Relaxed surfaces of CsITe8Zr12Si12Se4 (Cmmm)

Miller indices refer to the conventional cell with roughly a = 5.2 Å, b = 64.1 Å, c = 5.2 Å. A slab's termination, or an adsorbate's site, needn't be the most stable one. Unless it was free, the lattice is the bulk crystal's, which may come from another functional.

A (010) slab (1 Cs, 1 I, 4 Se, 12 Si, 8 Te and 12 Zr atoms), relaxed in r2SCAN+rVV10 with the first 26 atoms held:
38
Lattice="5.1622 0 0 0 5.1622 0 0 0 45.1304" pbc="T T F"
Zr 0 0 13.845
Zr 2.581 2.581 13.845
Te 2.581 0 15.198
Te 0 2.581 15.199
Se 0 0 17.743
Se 2.581 2.581 17.743
Zr 2.581 0 18.764
Zr 0 2.581 18.765
Si 1.291 1.291 20.917
Si 3.872 1.291 20.917
Si 1.291 3.872 20.917
Si 3.872 3.872 20.917
Zr 0 0 23.069
Zr 2.581 2.581 23.069
Se 2.581 0 24.091
Se 0 2.581 24.091
Te 0 0 26.635
Te 2.581 2.581 26.635
Zr 2.581 0 27.988
Zr 0 2.581 27.988
Si 1.29 1.29 30.119
Si 3.872 1.29 30.119
Si 1.29 3.872 30.119
Si 3.872 3.872 30.119
Zr 0 0 32.254
Zr 2.581 2.581 32.251
Te 0 0 8.175
Te 2.581 2.581 8.175
Zr 2.581 0 9.578
Zr 0 2.581 9.578
Si 1.291 1.29 11.712
Si 3.872 1.29 11.712
Si 1.291 3.872 11.712
Si 3.872 3.872 11.712
Te 2.581 0 33.654
Te 0 2.581 33.654
Cs 0 0 36.896
I 2.581 2.581 37.04

A (130) slab (3 Cs, 3 I, 12 Se, 36 Si, 24 Te and 36 Zr atoms), relaxed in r2SCAN+rVV10 with the first 56 atoms held:
114
Lattice="5.1622 0 0 0 32.9695 0 0 0 32.1824" pbc="T T F"
Zr 0 4.555 12.549
Zr 2.581 27.805 12.855
Zr 0 18.274 13.208
Te 0 29.159 13.182
Se 2.581 19.267 13.448
Zr 2.581 8.702 13.55
Si 1.29 25.429 13.609
Si 3.872 25.429 13.609
Te 0 10.018 13.868
Si 1.291 15.879 13.957
Si 3.872 15.879 13.957
Te 0 21.74 14.045
I 2.581 32.363 13.957
Si 1.29 6.328 14.304
Si 3.872 6.328 14.304
Zr 2.581 23.055 14.363
Se 2.581 12.49 14.466
Te 0 2.599 14.731
Zr 0 13.483 14.706
Zr 2.581 3.952 15.058
Zr 0 27.202 15.365
Zr 2.581 17.668 15.717
Te 2.581 28.552 15.691
Se 0 18.661 15.957
Zr 0 8.096 16.059
Si 1.29 24.823 16.118
Si 3.872 24.823 16.118
Te 2.581 9.411 16.377
Si 1.291 15.272 16.466
Si 3.872 15.272 16.466
Cs 0 31.757 16.466
Te 2.581 21.134 16.554
Si 1.29 5.722 16.813
Si 3.872 5.722 16.813
Zr 0 22.449 16.872
Se 0 11.884 16.975
Te 2.581 1.992 17.24
Zr 2.581 12.877 17.215
Zr 0 3.343 17.566
Zr 2.581 26.593 17.873
Zr 0 17.061 18.226
Te 0 27.946 18.2
Se 2.581 18.055 18.466
Zr 2.581 7.49 18.568
Si 1.29 24.217 18.627
Si 3.872 24.217 18.627
Te 0 8.805 18.886
Si 1.291 14.666 18.975
Si 3.872 14.666 18.975
I 2.581 31.151 18.975
Te 0 20.527 19.063
Si 1.29 5.115 19.322
Si 3.872 5.115 19.322
Zr 2.581 21.843 19.381
Se 2.581 11.278 19.484
Zr 0 12.271 19.724
Se 2.581 20.037 8.172
Te 0 10.968 8.302
Zr 0 19.288 8.517
Te 0 23.505 8.632
Zr 2.581 9.865 8.747
Si 1.302 16.962 9.05
Si 3.86 16.962 9.05
Si 1.296 7.555 9.395
Si 3.866 7.555 9.395
Se 2.581 13.724 9.442
Te 0 3.978 9.549
Zr 2.581 24.31 9.513
Zr 0 14.607 9.821
Te 2.581 29.366 10.018
Zr 2.581 5.218 10.064
Zr 0 28.276 10.534
Zr 2.581 18.818 10.753
Zr 0 9.363 11.033
Se 0 19.941 10.99
Si 1.289 26.012 11.155
Si 3.874 26.012 11.155
Cs 0 0.117 11.429
Te 2.581 10.724 11.383
Te 2.581 22.31 11.44
Si 1.273 16.446 11.475
Si 3.889 16.446 11.475
Si 1.304 6.954 11.808
Si 3.858 6.954 11.808
Zr 0 23.639 11.837
Se 0 13.031 11.969
Te 2.581 3.214 12.181
Zr 2.581 14.035 12.206
Te 0 1.271 19.788
Zr 2.581 2.746 20.1
Zr 0 25.958 20.332
Zr 2.581 16.507 20.624
Te 2.581 27.334 20.818
Zr 0 6.921 21.048
Se 0 17.395 20.966
Si 1.268 23.614 21.099
Si 3.894 23.614 21.099
Si 1.29 14.149 21.412
Si 3.873 14.149 21.412
Te 2.581 8.126 21.648
Cs 0 30.472 21.617
Si 1.304 4.593 21.728
Si 3.858 4.593 21.728
Te 2.581 19.914 21.852
Zr 0 21.222 21.857
Zr 2.581 11.769 21.967
Se 0 11.111 22.324
Zr 0 2.307 22.363
Zr 2.581 25.319 22.865
Te 2.581 1.301 22.97
Si 1.355 22.896 23.457
Si 3.807 22.896 23.457
Te 0 24.999 24.43
I 2.581 27.713 24.59

A (041) slab (3 Cs, 3 I, 12 Se, 36 Si, 24 Te and 36 Zr atoms), relaxed in r2SCAN+rVV10 with the first 41 atoms held:
114
Lattice="5.1622 0 0 -2.5811 33.6694 0 0 0 30.8321" pbc="T T F"
I 0 32.878 12.815
Zr 0 23.565 13.104
Zr 2.581 13.995 13.475
Te 2.581 22.277 13.519
Si -1.291 25.989 13.678
Si 1.291 25.989 13.678
Zr 0 4.461 13.835
Se 0 13.022 13.788
Te 2.581 29.74 13.826
Si 1.291 16.439 14.043
Si 3.872 16.439 14.043
Te 2.581 3.138 14.261
Se 0 19.856 14.299
Zr 0 28.414 14.253
Si 1.29 6.889 14.408
Si 3.872 6.889 14.408
Te 2.581 10.6 14.569
Zr 2.581 18.883 14.612
Zr 0 9.313 14.983
Cs 0 0 15.272
Zr 2.581 24.357 15.56
Zr 0 14.786 15.932
Te 0 23.069 15.975
Si -1.291 26.781 16.135
Si 1.291 26.781 16.135
Se 2.581 13.814 16.245
Zr 2.581 5.255 16.291
Te 0 30.531 16.283
Si -1.291 17.23 16.5
Si 1.291 17.23 16.5
Te 0 3.93 16.718
Zr 2.581 29.209 16.709
Se 2.581 20.647 16.755
Si 1.29 7.68 16.865
Si 3.872 7.68 16.865
Te 0 11.392 17.025
Zr 0 19.675 17.069
Zr 2.581 10.104 17.44
I 2.581 0.791 17.729
Zr 0 25.148 18.017
Zr 2.581 15.577 18.389
Te 2.581 20.897 8.035
Zr 0 22.026 8.398
Te 2.581 2.036 8.588
Se 0 11.821 8.6
Te 2.581 27.953 8.728
Zr 2.581 12.493 8.921
Si -1.284 24.379 8.87
Si 1.284 24.379 8.87
Zr 0 3.081 9.127
Si 1.289 14.92 9.235
Si 3.873 14.92 9.235
Te 2.581 8.94 9.37
Se 0 18.208 9.372
Zr 0 26.759 9.352
Si 1.309 5.406 9.595
Si 3.853 5.406 9.595
Zr 2.581 17.346 9.815
Zr 0 7.775 10.076
Cs 2.581 31.955 10.351
Zr 2.581 22.702 10.64
Zr 0 13.221 11.089
Te 0 21.373 11.094
Si -1.278 25.166 11.227
Si 1.278 25.166 11.227
Te 0 28.922 11.317
Zr 2.581 3.695 11.352
Se 2.581 12.164 11.451
Si 1.304 15.662 11.608
Si 3.858 15.662 11.608
Zr 2.581 27.606 11.744
Te 0 2.239 11.769
Se 2.581 19.105 11.835
Si 1.264 6.12 11.954
Si 3.898 6.12 11.954
Te 0 9.838 12.062
Zr 0 18.13 12.151
Zr 2.581 8.549 12.464
Te 2.581 23.842 18.469
Si -1.315 27.56 18.585
Si 1.315 27.56 18.585
Zr 0 6.08 18.702
Se 0 14.58 18.714
Te 2.581 31.436 18.775
Si -1.277 18.028 18.936
Si 1.277 18.028 18.936
Se 0 21.515 19.083
Zr 0 29.981 19.191
Te 2.581 4.742 19.266
Si 1.296 8.471 19.294
Si 3.866 8.471 19.294
Zr 2.581 20.471 19.45
Te 2.581 12.293 19.492
Zr 0 10.914 19.903
Cs 0 1.737 20.376
Zr 2.581 25.89 20.458
Zr 0 16.352 20.726
Si -1.273 28.26 20.944
Si 1.273 28.26 20.944
Zr 2.581 6.853 21.217
Se 2.581 15.481 21.17
Te 0 24.725 21.152
Si -1.292 18.777 21.31
Si 1.292 18.777 21.31
Zr 2.581 30.587 21.415
Si 1.312 9.292 21.642
Si 3.85 9.292 21.642
Zr 0 21.21 21.616
Se 2.581 21.87 21.941
Te 0 31.62 21.958
Zr 2.581 11.617 22.18
Te 0 7.064 22.62
Te 0 12.66 22.644
I 2.581 4.363 22.943

A (171) slab (4 Cs, 4 I, 16 Se, 48 Si, 32 Te and 48 Zr atoms), relaxed in r2SCAN+rVV10 with the first 88 atoms held:
152
Lattice="7.3004 0 0 -1.8251 34.5 0 0 0 32.4828" pbc="T T F"
Zr 1.825 11.695 12.775
Zr 5.475 11.695 12.775
Zr 1.825 21.615 12.8
Zr 5.475 21.615 12.8
Zr 1.825 31.498 12.811
Zr 5.475 31.496 12.81
Zr 0 7.057 12.891
Zr 3.65 7.059 12.892
Zr 0 16.94 12.901
Zr 3.65 16.94 12.901
Zr 0 26.86 12.926
Zr 3.65 26.86 12.926
Si 1.825 9.04 13.681
Si 5.475 9.04 13.681
Si 1.825 18.94 13.698
Si 5.475 18.94 13.698
Si 1.825 28.839 13.715
Si 5.475 28.839 13.715
Te 1.825 5.09 14.072
Te 5.475 5.09 14.072
Te 1.825 24.928 14.121
Te 5.475 24.927 14.12
Se 1.825 15.315 14.218
Se 5.475 15.315 14.218
I 0 1.352 14.546
Cs 3.65 1.352 14.546
Se 0 21.888 14.874
Se 3.65 21.888 14.874
Te 0 12.277 14.972
Te 3.65 12.276 14.971
Te 0 32.113 15.021
Te 3.65 32.113 15.021
Si 0 8.364 15.377
Si 3.65 8.364 15.377
Si 0 18.264 15.394
Si 3.65 18.264 15.394
Si 0 28.163 15.411
Si 3.65 28.163 15.411
Zr 1.825 10.343 16.166
Zr 5.475 10.343 16.166
Zr 1.825 20.263 16.191
Zr 5.475 20.263 16.191
Zr 1.825 30.144 16.2
Zr 5.475 30.147 16.201
Zr 0 5.708 16.283
Zr 3.65 5.705 16.282
Zr 0 15.589 16.292
Zr 3.65 15.589 16.292
Zr 0 25.508 16.317
Zr 3.65 25.508 16.317
Si 1.825 7.688 17.072
Si 5.475 7.688 17.072
Si 1.825 17.588 17.089
Si 5.475 17.588 17.089
Si 1.825 27.487 17.106
Si 5.475 27.487 17.106
Te 1.825 3.738 17.462
Te 5.475 3.738 17.462
Te 1.825 23.575 17.511
Te 5.475 23.576 17.511
Se 1.825 13.964 17.609
Se 5.475 13.964 17.609
Cs 0 0 17.937
I 3.65 0 17.937
Se 0 20.536 18.264
Se 3.65 20.536 18.264
Te 0 10.924 18.362
Te 3.65 10.925 18.362
Te 0 30.762 18.411
Te 3.65 30.762 18.411
Si 0 7.013 18.768
Si 3.65 7.013 18.767
Si 0 16.912 18.784
Si 3.65 16.912 18.784
Si 0 26.812 18.801
Si 3.65 26.812 18.801
Zr 1.825 8.992 19.557
Zr 5.475 8.992 19.557
Zr 1.825 18.911 19.581
Zr 5.475 18.911 19.581
Zr 1.825 28.795 19.592
Zr 5.475 28.792 19.591
Zr 0 4.353 19.672
Zr 3.65 4.356 19.673
Zr 0 14.237 19.683
Zr 3.65 14.237 19.683
Zr 0 24.157 19.708
Zr 3.65 24.157 19.708
Te 0 15.297 7.995
Te 3.65 15.294 7.991
Si 0 11.245 8.699
Si 3.65 11.227 8.699
Zr 1.826 13.398 9.351
Zr 5.474 13.398 9.351
Zr 0 8.718 9.579
Zr 3.65 8.697 9.592
Zr 0 18.013 9.741
Zr 3.65 18.014 9.741
Si 1.825 10.636 10.237
Si 5.475 10.636 10.237
Si 1.825 19.995 10.344
Si 5.475 19.995 10.344
Te 1.812 6.646 10.498
Te 5.489 6.646 10.498
Cs -0.002 2.109 10.927
Se 1.826 16.426 10.881
Se 5.475 16.427 10.881
I 3.648 3.149 11.113
Te 0.009 33.06 11.231
Te 3.639 33.058 11.229
Se 0 23.057 11.509
Se 3.65 23.057 11.509
Te 0 13.639 11.578
Te 3.65 13.637 11.578
Si 0 19.557 11.936
Si 3.65 19.557 11.936
Si 0 9.756 12.041
Si 3.65 9.753 12.042
Si -0.001 29.368 12.139
Si 3.652 29.368 12.139
Si 1.827 6.484 20.343
Si 5.474 6.484 20.343
Si 1.825 26.096 20.442
Si 5.475 26.099 20.44
Si 1.825 16.294 20.547
Si 5.475 16.294 20.547
Te 1.825 22.213 20.905
Te 5.475 22.215 20.905
Se 1.825 12.795 20.973
Se 5.475 12.795 20.973
Te 1.816 2.792 21.252
Te 5.486 2.794 21.253
I 5.478 32.703 21.369
Se -0.001 19.425 21.601
Se 3.651 19.425 21.601
Cs 1.827 33.743 21.556
Te 0.013 29.206 21.985
Te 3.637 29.206 21.985
Si 0 15.856 22.139
Si 3.65 15.856 22.139
Si 0 25.216 22.245
Si 3.65 25.216 22.245
Zr 1.825 17.839 22.742
Zr 5.475 17.838 22.742
Zr 1.825 27.134 22.904
Zr 5.475 27.154 22.891
Zr -0.001 22.453 23.131
Zr 3.651 22.454 23.131
Si 1.825 24.607 23.784
Si 5.475 24.625 23.784
Te 1.825 20.554 24.488
Te 5.475 20.558 24.492

A (152) slab (5 Cs, 5 I, 20 Se, 60 Si, 40 Te and 60 Zr atoms), relaxed in r2SCAN+rVV10 with the first 78 atoms held:
190
Lattice="11.543 0 0 0 32.5629 0 0 0 29.4225" pbc="T T F"
Te 8.08 10.347 12.283
Zr 0 4.612 12.423
Zr 10.389 18.297 12.542
Se 2.309 12.851 12.734
Si 0.577 16.077 12.729
Si 6.349 16.077 12.729
Se 4.617 19.303 12.723
I 3.463 32.358 12.729
Zr 8.08 13.856 12.915
Zr 6.926 27.541 13.034
Zr 5.772 8.811 13.179
Te 10.389 21.807 13.174
Si 2.886 25.338 13.224
Si 8.657 25.338 13.224
Te 9.234 3.04 13.313
Te 1.154 28.909 13.28
Si 1.731 6.611 13.37
Si 7.503 6.611 13.37
Te 0 10.143 13.419
Zr 4.617 23.139 13.414
Zr 3.463 4.41 13.56
Zr 2.309 18.093 13.678
Se 5.772 12.646 13.87
Si 4.04 15.872 13.865
Si 9.812 15.872 13.865
Se 8.08 19.098 13.859
Cs 6.926 32.154 13.865
Zr 0 13.652 14.051
Zr 10.389 27.334 14.17
Zr 9.234 8.606 14.315
Te 2.309 21.602 14.31
Te 1.154 2.836 14.449
Si 0.577 25.133 14.36
Si 6.349 25.133 14.36
Te 4.617 28.704 14.416
Si 5.194 6.407 14.506
Si 10.966 6.407 14.506
Te 3.463 9.937 14.555
Zr 8.08 22.934 14.55
Zr 6.926 4.203 14.695
Zr 5.772 17.888 14.814
Se 9.234 12.442 15.006
Si 1.731 15.668 15.001
Si 7.503 15.668 15.001
Se 0 18.894 14.995
I 10.389 31.949 15.001
Zr 3.463 13.447 15.187
Zr 2.309 27.132 15.306
Te 5.772 21.398 15.446
Zr 1.154 8.401 15.451
Si 4.04 24.929 15.496
Si 9.812 24.929 15.496
Te 4.617 2.631 15.585
Si 2.886 6.202 15.642
Si 8.657 6.202 15.642
Te 8.08 28.5 15.552
Te 6.926 9.734 15.691
Zr 0 22.729 15.686
Zr 10.389 4.001 15.832
Zr 9.234 17.683 15.95
Se 1.154 12.237 16.142
Si 5.194 15.463 16.137
Si 10.966 15.463 16.137
Se 3.463 18.689 16.131
Cs 2.309 31.745 16.137
Zr 6.926 13.243 16.323
Zr 5.772 26.925 16.442
Zr 4.617 8.197 16.587
Te 9.234 21.193 16.582
Si 1.731 24.724 16.632
Si 7.503 24.724 16.632
Te 8.08 2.426 16.721
Te 0 28.295 16.688
Si 0.577 5.998 16.778
Si 6.349 5.998 16.778
Te 10.389 9.528 16.827
Zr 3.463 22.525 16.822
Zr 2.309 3.794 16.967
Se 11.499 13.965 8.322
Te 9.058 10.585 8.429
Zr 3.404 9.449 8.846
Si 5.151 7.366 8.935
Si 10.861 7.375 9.049
Zr 1.086 5.449 9.164
Se 7.876 18.908 9.2
Cs 4.74 32.21 9.371
Si 7.472 16.605 9.48
Te 1.127 10.748 9.709
Zr 9.335 14.468 9.71
Te 10.358 3.789 9.774
Zr 7.008 9.381 9.83
Si 2.894 7.237 10.032
I 8.107 0.318 10.143
Si 8.671 7.232 10.082
Zr 4.589 5.129 10.284
Zr 5.764 23.809 10.316
Se 6.944 13.405 10.428
Te 5.567 28.611 10.419
Si 5.243 16.494 10.493
Si 10.898 16.472 10.635
Zr 3.463 18.621 10.577
Te 3.362 22.311 10.551
Zr 0.971 14.252 10.719
Zr 10.347 9.342 10.82
Te 2.313 3.454 10.885
Te 4.667 10.699 10.976
Zr 0.03 27.736 11.027
Si 6.375 7.025 11.079
Si 0.549 7.093 11.15
Si 1.714 25.7 11.072
Si 7.462 25.655 11.109
Zr 8.134 4.854 11.318
Zr 9.167 23.654 11.281
Se 1.123 19.315 11.423
Si 2.868 16.21 11.533
Cs 11.433 0.194 11.621
Se 10.356 12.939 11.647
Si 8.669 16.302 11.644
Zr 6.923 18.449 11.552
Te 6.985 21.831 11.827
Te 9.166 28.844 11.773
Zr 4.706 14.063 11.854
Zr 2.303 9.091 12.033
Zr 3.525 27.657 11.982
Te 5.813 3.239 12.058
Si 11.007 25.477 12.114
Si 5.201 25.529 12.172
Si 4.027 6.846 12.282
Si 9.804 6.839 12.258
Zr 1.204 23.325 12.299
Zr 1.165 17.532 17.045
Se 4.615 11.939 17.123
Si 2.926 15.288 17.214
Se 6.944 18.571 17.23
Si 8.665 15.257 17.256
Zr 10.333 13.092 17.395
I 5.787 31.649 17.432
Zr 9.266 26.688 17.65
Si 4.067 5.797 17.743
Zr 7.993 8.046 17.707
Te 1.153 20.93 17.677
Si 5.212 24.487 17.693
Si 10.963 24.486 17.765
Te 3.471 28.117 17.836
Si 9.753 5.852 17.913
Zr 6.917 22.249 18.007
Te 2.298 9.301 18.122
Te 0.009 2.483 18.222
Zr 5.74 3.658 18.151
Zr 4.676 17.323 18.218
Si 0.559 15.064 18.372
Si 6.342 15.059 18.351
Se 10.33 18.423 18.415
Se 8.095 12.001 18.534
Zr 2.424 12.871 18.5
Cs 9.304 31.457 18.606
Zr 0.076 7.675 18.711
Si 2.871 24.29 18.835
Si 8.638 24.282 18.81
Zr 1.189 26.533 18.838
Si 7.495 5.681 18.873
Si 2.092 5.807 18.986
Zr 9.05 3.484 19.108
Te 4.608 20.826 19.051
Te 6.976 27.94 19.1
Zr 8.021 17.098 19.155
Zr 10.421 22.004 19.166
Te 5.833 8.995 19.265
Zr 5.605 12.535 19.41
Si 4.056 14.868 19.373
Si 9.888 14.937 19.422
Se 2.389 17.985 19.489
Zr 4.632 26.285 19.654
Te 3.252 3.522 19.787
Si 0.578 24.044 19.855
Si 6.201 24.068 19.965
I 1.064 29.494 20.071
Zr 0.156 16.992 20.187
Zr 2.198 21.838 20.151
Te 7.014 2.217 20.439
Si 1.827 14.813 20.426
Te 8.012 21.162 20.543
Se 6.04 17.643 20.609
Te 10.463 26.75 20.576
Se 3.527 11.771 20.682
Zr 7.927 25.882 20.867
Si 9.192 23.549 21.036
Si 3.959 23.843 20.956
Te 0.184 20.335 21.421
Te 2.994 26.109 21.879

A (061) slab (3 Cs, 3 I, 12 Se, 36 Si, 24 Te and 36 Zr atoms), relaxed in r2SCAN+rVV10 with the first 59 atoms held:
114
Lattice="5.1622 0 0 -2.5811 35.5931 0 0 0 32.1028" pbc="T T F"
Si 1.291 6.005 12.565
Si 3.872 6.005 12.565
Se 2.581 2.585 12.784
Zr 0 8.504 12.791
Te 2.581 20.271 12.838
Zr 0 14.056 12.975
Si 1.291 16.536 13.21
Si 3.872 16.536 13.21
Zr 0 19.017 13.444
Te 2.581 12.837 13.564
Cs 2.581 24.363 13.727
Te 0 0.295 13.891
Zr 0 29.708 14.011
Si -1.291 32.189 14.245
Si 1.291 32.189 14.245
Zr 0 34.669 14.48
Te 2.581 28.454 14.617
Zr 2.581 4.628 14.664
Se 0 10.547 14.67
Si 1.291 7.128 14.889
Si 3.872 7.128 14.889
Se 0 3.708 15.108
Zr 2.581 9.627 15.115
Te 0 21.394 15.162
Zr 2.581 15.179 15.299
Si 1.291 17.659 15.534
Si 3.872 17.659 15.534
Zr 2.581 20.143 15.767
Te 0 13.961 15.887
I 0 25.486 16.051
Te 2.581 1.417 16.216
Zr 2.581 30.828 16.336
Si -1.291 33.312 16.569
Si 1.291 33.312 16.569
Zr 0 0.199 16.804
Te 0 29.577 16.941
Zr 0 5.751 16.988
Se 2.581 11.67 16.994
Si 1.291 8.251 17.213
Si 3.872 8.251 17.213
Se 2.581 4.831 17.432
Zr 0 10.75 17.439
Te 2.581 22.517 17.486
Zr 0 16.302 17.623
Si -1.291 18.782 17.857
Si 1.291 18.782 17.857
Zr 0 21.264 18.092
Te 2.581 15.083 18.212
Cs 2.581 26.609 18.375
Te 0 2.541 18.539
Zr 0 31.954 18.659
Si -1.291 34.436 18.893
Si 1.291 34.436 18.893
Zr 2.581 1.322 19.128
Zr 2.581 6.874 19.312
Se 0 12.793 19.318
Te 2.581 30.7 19.265
Si 1.291 9.374 19.537
Si 3.872 9.374 19.537
Te 2.581 17.766 8.027
Te 2.581 10.683 8.34
Zr 0 11.851 8.542
Si 1.282 14.252 8.67
Si 3.88 14.252 8.67
Zr 0 16.677 8.817
Cs 2.581 21.747 9.117
Se 0 8.25 10.016
Se 0 1.842 10.054
Zr 2.581 2.546 10.26
Si 1.288 4.986 10.294
Si 3.874 4.986 10.294
Te 0 19.09 10.47
Zr 2.581 7.458 10.569
Zr 2.581 12.843 10.661
Si 1.278 15.367 10.894
Si 3.884 15.367 10.894
I 0 23.472 11.016
Zr 2.581 17.848 11.071
Te 0 11.598 11.302
Te 0 34.65 11.327
Te 0 27.744 11.503
Zr 2.581 28.814 11.864
Si -1.274 31.175 12.01
Si 1.274 31.175 12.01
Zr 2.581 33.594 12.173
Se 2.581 9.453 12.344
Zr 0 3.535 12.371
Zr 2.581 11.842 19.732
Se 0 5.926 19.757
Zr 2.581 17.38 19.928
Si -1.275 19.8 20.097
Si 1.275 19.8 20.097
Zr 2.581 22.166 20.244
Te 0 23.264 20.56
I 0 28.199 20.576
Te 2.581 3.791 20.786
Te 0 16.327 20.77
Zr 2.581 33.078 21.048
Si 1.298 0.012 21.206
Si 3.864 0.012 21.206
Zr 0 2.539 21.437
Zr 0 7.917 21.535
Te 0 31.895 21.649
Si 1.294 10.39 21.809
Si 3.869 10.39 21.809
Zr 0 12.829 21.845
Se 2.581 13.535 22.045
Se 2.581 7.126 22.088
Zr 0 34.292 23.291
Si 1.301 1.141 23.431
Si 3.861 1.141 23.431
Zr 2.581 3.542 23.545
Te 0 4.709 23.744
Te 2.581 33.302 24.065

A (061) slab (5 Cs, 5 I, 20 Se, 60 Si, 40 Te and 60 Zr atoms), relaxed in r2SCAN+rVV10 with the first 59 atoms held:
190
Lattice="5.1622 0 0 -2.5811 35.5931 0 0 0 41.3986" pbc="T T F"
Si 1.291 8.251 17.213
Si 3.872 8.251 17.213
Se 2.581 4.831 17.432
Zr 0 10.75 17.439
Te 2.581 22.517 17.486
Zr 0 16.302 17.623
Si -1.291 18.782 17.857
Si 1.291 18.782 17.857
Zr 0 21.264 18.092
Te 2.581 15.083 18.212
Cs 2.581 26.609 18.375
Te 0 2.541 18.539
Zr 0 31.954 18.659
Si -1.291 34.436 18.893
Si 1.291 34.436 18.893
Zr 2.581 1.322 19.128
Zr 2.581 6.874 19.312
Se 0 12.793 19.318
Te 2.581 30.7 19.265
Si 1.291 9.374 19.537
Si 3.872 9.374 19.537
Se 0 5.954 19.756
Zr 2.581 11.873 19.763
Te 0 23.64 19.81
Zr 2.581 17.425 19.947
Si -1.291 19.905 20.182
Si 1.291 19.905 20.182
Zr 2.581 22.389 20.414
Te 0 16.207 20.535
I 0 27.732 20.699
Te 2.581 3.663 20.864
Zr 2.581 33.075 20.984
Si -1.291 35.558 21.217
Si 1.291 35.558 21.217
Zr 0 2.445 21.452
Zr 0 7.997 21.636
Se 2.581 13.916 21.642
Te 0 31.823 21.589
Si 1.291 10.497 21.861
Si 3.872 10.497 21.861
Se 2.581 7.077 22.08
Zr 0 12.996 22.087
Te 2.581 24.763 22.134
Zr 0 18.548 22.271
Si -1.291 21.028 22.505
Si 1.291 21.028 22.505
Zr 0 23.51 22.74
Te 2.581 17.33 22.859
Cs 2.581 28.855 23.023
Te 0 4.787 23.187
Zr 0 34.2 23.307
Si 1.29 1.089 23.541
Si 3.872 1.089 23.541
Zr 2.581 3.568 23.776
Te 2.581 32.946 23.913
Zr 2.581 9.12 23.96
Se 0 15.039 23.966
Si 1.291 11.62 24.185
Si 3.872 11.62 24.185
Te 2.581 17.325 7.978
Te 2.581 10.239 8.496
Zr 0 11.367 8.747
Si 1.286 13.811 8.777
Si 3.876 13.811 8.777
Zr 0 16.256 8.812
Cs 2.581 21.404 8.95
Se 0 8.362 9.974
Se 0 1.869 10.19
Zr 2.581 2.605 10.393
Si 1.28 5.049 10.36
Si 3.883 5.049 10.36
Te 0 18.757 10.368
Zr 2.581 7.55 10.559
I 0 23.25 10.74
Zr 2.581 12.519 10.831
Si 1.277 15.059 10.939
Si 3.885 15.059 10.939
Zr 2.581 17.552 11.01
Te 0 34.723 11.28
Te 0 27.817 11.385
Te 0 11.424 11.5
Zr 2.581 28.872 11.818
Si -1.266 31.244 11.981
Si 1.266 31.244 11.981
Zr 2.581 33.652 12.134
Zr 0 3.612 12.448
Se 2.581 9.511 12.366
Si 1.302 6.093 12.598
Si 3.86 6.093 12.598
Te 2.581 20.049 12.705
Zr 0 8.593 12.82
Se 2.581 2.628 12.942
Zr 0 13.875 13.111
Si 1.29 16.366 13.208
Si 3.872 16.366 13.208
Zr 0 18.857 13.359
Cs 2.581 24.223 13.405
Te 2.581 12.711 13.713
Te 0 0.359 13.836
Zr 0 29.76 13.933
Si -1.319 32.247 14.218
Si 1.319 32.247 14.218
Zr 0 34.716 14.397
Te 2.581 28.377 14.541
Zr 2.581 4.707 14.728
Se 0 10.572 14.742
Si 1.292 7.185 14.91
Si 3.87 7.185 14.91
Te 0 21.309 15.078
Se 0 3.746 15.165
Zr 2.581 9.671 15.156
Zr 2.581 15.11 15.338
Si 1.293 17.604 15.51
Si 3.869 17.604 15.51
Zr 2.581 20.086 15.72
I 0 25.498 15.813
Te 0 13.925 15.984
Te 2.581 1.399 16.223
Zr 2.581 30.852 16.311
Si -1.28 33.335 16.551
Si 1.28 33.335 16.551
Zr 0 0.207 16.789
Te 0 29.579 16.879
Zr 0 5.773 17.003
Se 2.581 11.674 17.034
Se 0 8.197 24.362
Zr 2.581 14.098 24.396
Te 0 25.886 24.517
Zr 2.581 19.665 24.61
Si -1.28 22.129 24.846
Si 1.28 22.129 24.846
Zr 2.581 24.614 25.086
Te 0 18.473 25.176
Te 2.581 5.945 25.414
I 0 29.965 25.575
Zr 2.581 35.368 25.698
Si 1.29 2.261 25.897
Si 3.873 2.261 25.897
Zr 0 4.749 26.067
Zr 0 10.199 26.241
Se 2.581 16.126 26.233
Te 0 34.158 26.29
Si 1.289 12.686 26.487
Si 3.873 12.686 26.487
Se 2.581 9.3 26.653
Zr 0 15.165 26.67
Te 2.581 27.09 26.853
Zr 0 20.75 27.002
Si -1.319 23.221 27.179
Si 1.319 23.221 27.179
Zr 0 25.71 27.462
Te 2.581 19.515 27.563
Te 0 7.159 27.678
Cs 2.581 31.22 28.048
Zr 2.581 0.982 28.073
Si 1.294 3.491 28.2
Si 3.868 3.491 28.2
Zr 2.581 5.989 28.288
Se 0 17.244 28.457
Zr 2.581 11.277 28.575
Te 2.581 35.456 28.669
Si 1.279 13.777 28.799
Si 3.883 13.777 28.799
Se 0 10.36 29.028
Zr 2.581 16.258 28.95
Zr 2.581 21.817 29.265
Si -1.265 24.225 29.414
Si 1.265 24.225 29.414
Zr 2.581 26.597 29.579
Te 2.581 8.453 29.886
Te 0 27.659 30.001
I 0 33.094 30.005
Te 0 20.746 30.116
Zr 0 2.282 30.42
Si 1.298 4.817 30.464
Si 3.864 4.817 30.464
Zr 0 7.358 30.557
Zr 0 12.317 30.838
Si 1.302 14.82 31.036
Si 3.86 14.82 31.036
Zr 0 17.263 31.007
Te 2.581 1.137 31.071
Se 2.581 18.002 31.205
Se 2.581 11.506 31.419
Zr 2.581 3.624 32.603
Si 1.29 6.083 32.621
Si 3.872 6.083 32.621
Zr 2.581 8.52 32.639
Te 0 9.648 32.882
Te 0 2.659 33.425
